Relaxed structures from a DFT study of gaseous WPhF5; name: pentafluoro(phenyl)tungsten

They can include metastable forms and fragments. An ion may have rearranged or come apart. Learned potentials proposed many of the starting structures.

The neutral form of WPhF5 (6 C, 5 F, 5 H and 1 W atoms, singlet), relaxed in ωB97X-D3(BJ):
17
pbc="F F F"
W -1.214 1.854 0.668
C 1.268 0.213 0.078
C 2.015 -0.928 -0.206
C 1.372 -2.095 -0.629
C -0.017 -2.119 -0.772
C -0.766 -0.978 -0.491
C -0.135 0.197 -0.047
H 1.783 1.123 0.398
H 3.103 -0.906 -0.104
H 1.96 -2.989 -0.856
H -0.518 -3.03 -1.112
H -1.851 -1 -0.617
F -0.042 2.214 2.043
F -2.259 3.407 0.618
F -2.155 0.956 1.97
F -2.476 1.244 -0.543
F -0.068 2.836 -0.4

The cation of WPhF5 (6 C, 5 F, 5 H and 1 W atoms, charge +1, doublet), relaxed in ωB97X-D3(BJ):
17
pbc="F F F"
W -1.695 0.202 2.38
C 1.117 0.931 -0.156
C 2.098 0.337 -0.957
C 1.754 -0.657 -1.877
C 0.427 -1.074 -2.018
C -0.581 -0.504 -1.233
C -0.168 0.465 -0.342
H 1.349 1.723 0.559
H 3.136 0.665 -0.861
H 2.53 -1.11 -2.498
H 0.164 -1.845 -2.747
H -1.629 -0.794 -1.33
F -0.055 0.76 2.873
F -2.862 1.593 2.343
F -2.068 -0.583 3.978
F -2.317 -1.174 1.397
F -1.203 1.067 0.487

The anion of WPhF5 (6 C, 5 F, 5 H and 1 W atoms, charge -1, doublet), relaxed in ωB97X-D3(BJ):
17
pbc="F F F"
W -1.589 1.187 1.3
C 1.24 0.415 0.148
C 2.182 -0.277 -0.62
C 1.774 -1.325 -1.451
C 0.419 -1.665 -1.507
C -0.514 -0.956 -0.743
C -0.132 0.099 0.107
H 1.577 1.226 0.802
H 3.241 -0.001 -0.567
H 2.509 -1.874 -2.05
H 0.088 -2.485 -2.155
H -1.573 -1.228 -0.808
F -0.181 1.902 2.396
F -2.904 2.168 2.376
F -1.742 -0.312 2.395
F -3.02 0.487 0.223
F -1.375 2.64 0.155

The neutral form of WPhF4 (6 C, 4 F, 5 H and 1 W atoms, doublet), relaxed in ωB97X-D3(BJ):
16
pbc="F F F"
W 2.294 -0.382 0.773
C -0.721 -0.349 0.97
C -2.024 -0.129 0.527
C -2.248 0.375 -0.757
C -1.173 0.661 -1.604
C 0.132 0.447 -1.167
C 0.375 -0.062 0.128
H -0.545 -0.745 1.973
H -2.868 -0.351 1.184
H -3.272 0.547 -1.102
H -1.355 1.054 -2.608
H 0.973 0.671 -1.827
F 2.905 1.128 1.61
F 2.8 -2.08 0.308
F 1.697 -1.044 2.453
F 3.03 0.258 -0.86

The cation of WPhF4 (6 C, 4 F, 5 H and 1 W atoms, charge +1, singlet), relaxed in ωB97X-D3(BJ):
16
pbc="F F F"
W 1.877 1.403 0.31
C -0.838 0.74 -0.618
C -1.929 -0.095 -0.793
C -1.887 -1.413 -0.315
C -0.757 -1.914 0.347
C 0.348 -1.103 0.543
C 0.315 0.238 0.057
H -0.868 1.765 -0.997
H -2.819 0.276 -1.307
H -2.755 -2.064 -0.462
H -0.745 -2.944 0.713
H 1.226 -1.491 1.065
F 3.063 1.056 -1.021
F 1.312 2.823 -0.667
F 2.869 0.302 1.356
F 1.59 2.42 1.788

The anion of WPhF4 (6 C, 4 F, 5 H and 1 W atoms, charge -1, triplet), relaxed in ωB97X-D3(BJ):
16
pbc="F F F"
W 2.36 -0.397 0.771
C -0.693 -0.325 0.976
C -2.006 -0.105 0.549
C -2.261 0.381 -0.738
C -1.182 0.642 -1.59
C 0.129 0.422 -1.161
C 0.412 -0.068 0.134
H -0.511 -0.707 1.985
H -2.839 -0.315 1.229
H -3.289 0.553 -1.074
H -1.365 1.022 -2.602
H 0.962 0.633 -1.839
F 2.685 1.309 1.627
F 2.562 -2.198 0.088
F 1.857 -1.135 2.497
F 3.18 0.289 -0.851
